Relaxed surfaces of InV3O9 (C2/c)

Miller indices refer to the conventional cell with roughly a = 14.8 Å, b = 7.3 Å, c = 10.6 Å, beta = 126.2°. A slab's termination, or an adsorbate's site, needn't be the most stable one. Unless it was free, the lattice is the bulk crystal's, which may come from another functional.

A (100) slab (4 In, 36 O and 12 V atoms), relaxed in r2SCAN+rVV10 with the first 22 atoms held:
52
Lattice="7.1726 0 0 0 10.1993 0 0 0 26.1213" pbc="T T F"
O 4.839 1.395 11.007
O 2.333 6.495 11.007
O 2.871 3.355 11.269
O 4.302 8.454 11.269
V 6.437 0.855 11.522
V 0.735 5.955 11.522
O 0.194 2.162 11.923
O 6.979 7.262 11.923
O 0.892 4.948 12.828
O 6.281 10.048 12.828
In 1.793 3.014 13.061
In 5.379 8.113 13.061
O 2.694 1.079 13.293
O 4.478 6.179 13.293
O 3.392 3.865 14.198
O 3.78 8.965 14.198
V 2.851 0.072 14.599
V 4.322 5.172 14.599
O 0.716 2.673 14.853
O 6.457 7.772 14.853
O 5.92 4.632 15.115
O 1.253 9.732 15.115
O 6.056 5.551 7.509
O 0.695 10.039 7.561
O 7.025 3.292 8.194
In 0.797 1.629 8.558
V 6.096 4.657 8.795
O 7.092 7.766 8.819
V 0.869 9.011 8.934
O 2.742 1.662 9.124
O 2.544 8.493 9.096
O 4.594 3.679 9.213
O 4.6 6.387 9.511
O 0.186 0.128 10.147
V 3.763 2.533 10.156
O 7.134 5.136 10.179
V 3.552 7.437 10.17
O 3.548 5.992 15.943
O 3.772 0.8 15.975
V 7.138 3.69 15.951
V 0.177 8.594 15.965
O 1.014 4.74 16.61
O 1.008 7.448 16.908
O 6.13 2.634 17.025
O 6.328 9.465 16.997
V 4.456 2.116 17.188
O 3.506 3.361 17.302
V 2.51 6.47 17.326
In 4.383 9.498 17.564
O 3.439 7.835 17.927
O 4.281 1.088 18.561
O 2.47 5.576 18.612

A (10-1) slab (6 In, 54 O and 18 V atoms), relaxed in r2SCAN+rVV10 with the first 36 atoms held:
78
Lattice="7.1726 0 0 0 11.7093 0 0 0 29.6656" pbc="T T F"
O 2.694 1.638 11.744
V 4.322 5.709 11.685
O 0.892 7.493 11.744
V 6.437 11.563 11.685
O 3.586 4.238 12.315
O 0 10.093 12.315
O 6.281 0.984 12.886
V 2.851 2.768 12.945
O 4.478 6.839 12.886
V 0.735 8.623 12.945
O 1.253 3.191 13.56
O 2.333 9.046 13.56
O 3.78 2.165 14.173
O 6.457 5.046 14.212
O 6.979 8.02 14.173
O 4.302 10.901 14.212
In 5.379 0.907 14.833
V 0.227 3.834 14.833
In 5.379 6.762 14.833
V 3.359 9.689 14.833
O 6.457 2.622 15.453
O 3.78 5.504 15.493
O 4.302 8.477 15.453
O 6.979 11.358 15.493
O 1.253 4.477 16.105
O 2.333 10.332 16.105
V 2.851 4.901 16.72
V 0.735 10.755 16.72
O 4.478 0.83 16.78
O 6.281 6.684 16.78
O 3.586 3.43 17.35
O 0 9.285 17.35
O 0.892 0.176 17.921
O 2.694 6.031 17.921
V 4.322 1.96 17.981
V 6.437 7.814 17.981
O 0.277 10.081 6.576
O 2.831 5.339 7.577
O 0.728 0.591 7.998
V 0.076 10.694 8.017
O 5.406 10.658 8.37
O 5.4 4.811 8.504
V 3.616 4.798 8.827
O 0.618 6.177 9.249
O 0.682 9.565 9.217
O 3.08 0.035 9.265
O 3.079 3.266 9.255
In 1.711 1.636 9.517
V 4.17 10.543 9.528
V 6.76 4.899 9.596
O 0.371 3.462 9.726
O 3.489 8.964 9.678
In 1.708 7.912 9.779
O 3.373 6.094 10.246
O 0.217 0.556 10.558
O 4.892 11.009 11.084
O 5.901 5.276 11.157
O 5.901 2.392 18.508
O 4.892 8.369 18.582
O 0.217 7.113 19.108
O 3.373 1.574 19.42
O 0.371 4.206 19.94
In 1.708 11.466 19.887
O 3.489 10.414 19.988
V 6.76 2.769 20.07
In 1.711 6.032 20.148
V 4.17 8.835 20.137
O 0.618 1.492 20.416
O 3.079 4.403 20.411
O 3.08 7.634 20.401
O 0.682 9.813 20.449
V 3.616 2.871 20.838
O 5.4 2.857 21.162
O 5.406 8.72 21.295
V 0.076 8.684 21.649
O 0.728 7.077 21.668
O 2.831 2.33 22.089
O 0.277 9.297 23.089

A (001) slab (8 In, 72 O and 24 V atoms), relaxed in r2SCAN+rVV10 with the first 48 atoms held:
104
Lattice="7.9801 0 0 -1.5333 12.8149 0 0 0 31.1009" pbc="T T F"
O 3.573 5.43 12.187
O -1.183 11.838 12.187
O 3.468 2.487 12.771
O 6.15 3.937 12.848
O 6.691 8.894 12.771
O 1.393 10.344 12.848
V -0.287 3.336 12.9
V 2.936 9.743 12.9
O 7.63 1.578 13.036
O 2.874 7.986 13.036
V 0.399 0.054 13.483
V 3.622 6.461 13.483
O 2.069 0.362 13.929
O 5.292 6.769 13.929
O 4.845 0.579 14.118
V 3.443 1.459 14.066
O 0.088 6.986 14.118
V 6.666 7.867 14.066
O 0.523 3.968 14.194
O 3.747 10.376 14.194
O 2.824 5.808 14.778
O 6.047 12.215 14.778
O 3.241 2.384 15.55
In 0.863 5.588 15.55
O 6.465 8.791 15.55
In 4.086 11.995 15.55
O 6.882 5.368 16.323
O 2.126 11.775 16.323
O 5.959 0.8 16.906
O 1.203 7.207 16.906
V 3.04 3.309 17.035
O 1.638 4.189 16.983
V 6.263 9.716 17.035
O 4.861 10.597 16.983
O 4.414 4.406 17.171
O -0.343 10.814 17.171
V 6.084 4.714 17.618
V 1.327 11.121 17.618
O 6.832 3.189 18.065
O 2.076 9.597 18.065
V 6.77 1.432 18.201
V 2.013 7.839 18.201
O 0.333 0.831 18.253
O 3.015 2.281 18.33
O 3.556 7.239 18.253
O 6.238 8.688 18.33
O 6.133 5.745 18.914
O 1.376 12.152 18.914
O 5.724 5.129 7.348
O 0.712 7.846 7.747
O 5.271 1.691 7.789
In 6.359 3.354 8.193
O 2.792 0.379 8.477
O 0.374 3.38 8.565
V 5.366 5.931 8.842
O 3.885 6.474 8.914
V 4.429 0.777 8.978
O 4.483 9.557 8.951
V 0.3 7.463 9.219
O 3.841 12.123 9.248
O 6.524 7.203 9.286
V -0.068 12.534 9.621
O 1.05 5.868 9.68
O 6.533 11.133 9.713
V 1.214 4.166 9.842
O 2.805 3.74 9.877
O 5.668 4.46 9.912
V 4.732 10.758 9.92
O 0.803 1.033 10.224
O 0.696 8.73 10.302
O 4.548 1.675 10.35
O 0.984 11.891 10.712
In 4.428 3.664 11.367
O 0.515 3.765 11.401
In -0.175 10.147 11.451
O 3.94 10.27 11.475
O 6.018 1.011 19.745
O 1.08 7.507 19.662
In 5.117 7.479 19.7
In 1.92 1.055 19.781
O -0.721 10.377 19.87
O 1.157 3.038 20.638
O 4.255 9.166 20.595
O 3.643 1.394 21.027
O 4.229 6.14 21.065
O 6.773 7.473 21.108
V 5.118 0.704 21.216
V 0.407 7.546 21.248
O 0.022 12.377 21.328
V -0.375 10.718 21.369
O 3.496 11.841 21.489
O 0.895 5.837 21.734
V 1.304 4.114 21.919
O 0.695 9.139 21.862
V 4.372 10.251 21.882
O 6.092 10.584 22.273
O 5.933 1.492 22.528
O 2.912 4.074 22.508
V 3.925 5.621 22.637
In 6.271 3.38 23.005
O 0.289 3.54 23.168
O 3.705 9.643 23.173
O 5.384 5.039 23.497
O 3.203 6.737 23.493

A (10-1) slab (8 In, 72 O and 24 V atoms), relaxed in r2SCAN+rVV10 with the first 38 atoms held:
104
Lattice="7.1726 0 0 0 11.7093 0 0 0 34.7008" pbc="T T F"
O 3.78 2.165 14.173
O 6.457 5.046 14.212
O 6.979 8.02 14.173
O 4.302 10.901 14.212
In 5.379 0.907 14.833
V 0.227 3.834 14.833
In 5.379 6.762 14.833
V 3.359 9.689 14.833
O 6.457 2.622 15.453
O 3.78 5.504 15.493
O 4.302 8.477 15.453
O 6.979 11.358 15.493
O 1.253 4.477 16.105
O 2.333 10.332 16.105
V 2.851 4.901 16.72
V 0.735 10.755 16.72
O 4.478 0.83 16.78
O 6.281 6.684 16.78
O 3.586 3.43 17.35
O 0 9.285 17.35
O 0.892 0.176 17.921
O 2.694 6.031 17.921
V 4.322 1.96 17.981
V 6.437 7.814 17.981
O 5.92 2.383 18.596
O 4.839 8.238 18.596
O 3.392 1.357 19.208
O 0.716 4.238 19.247
O 0.194 7.211 19.208
O 2.871 10.093 19.247
In 1.793 0.099 19.868
V 6.945 3.026 19.868
In 1.793 5.953 19.868
V 3.814 8.881 19.868
O 0.716 1.814 20.489
O 3.392 4.695 20.528
O 2.871 7.669 20.489
O 0.194 10.55 20.528
O 0.327 10.202 6.528
O 2.994 5.343 7.563
O 0.803 0.656 8.038
V 0.118 10.776 7.984
O 5.448 10.746 8.341
O 5.578 4.806 8.495
V 3.784 4.767 8.797
O 3.253 3.225 9.187
O 0.761 6.22 9.235
O 0.738 9.642 9.156
O 3.159 0.018 9.43
In 1.806 1.668 9.537
V 6.922 4.923 9.597
O 3.593 8.948 9.603
V 4.278 10.532 9.554
O 0.555 3.496 9.716
In 1.775 7.99 9.694
O 3.546 5.996 10.24
O 0.301 0.608 10.678
O 5.103 10.855 11.104
O 6.099 5.24 11.172
O 2.687 1.827 11.647
O 0.934 7.757 11.628
V 4.487 5.65 11.681
V 6.522 11.609 11.795
O 3.744 4.29 12.418
O 0.219 10.291 12.619
O 4.534 6.869 12.785
O 6.146 1.09 12.898
V 2.876 2.808 12.942
V 0.771 8.696 12.996
O 1.271 3.25 13.542
O 2.411 8.945 13.569
O 5.997 3.77 21.132
O 4.857 9.465 21.159
V 4.357 4.019 21.705
V 6.462 9.907 21.758
O 2.56 11.625 21.803
O 0.947 5.846 21.916
O 3.805 2.424 22.082
O 0.157 8.425 22.282
V 2.936 1.106 22.905
V 0.901 7.065 23.02
O 4.52 4.958 23.072
O 6.273 10.888 23.053
O 2.513 7.475 23.529
O 1.517 1.86 23.597
O 3.887 0.398 24.023
O 7.132 6.719 24.461
In 5.361 4.725 25.007
O 4.141 9.219 24.985
V 0.692 2.183 25.147
O 0.006 3.767 25.098
V 3.336 7.792 25.104
In 5.392 11.047 25.164
O 6.746 0.988 25.271
O 4.324 3.073 25.544
O 4.348 6.495 25.466
O 6.839 9.49 25.514
V 0.198 7.948 25.904
O 1.992 7.909 26.205
O 1.862 1.969 26.36
O 4.389 0.349 26.663
V 3.704 1.939 26.717
O 6.58 7.372 27.138
O 3.913 2.513 28.172
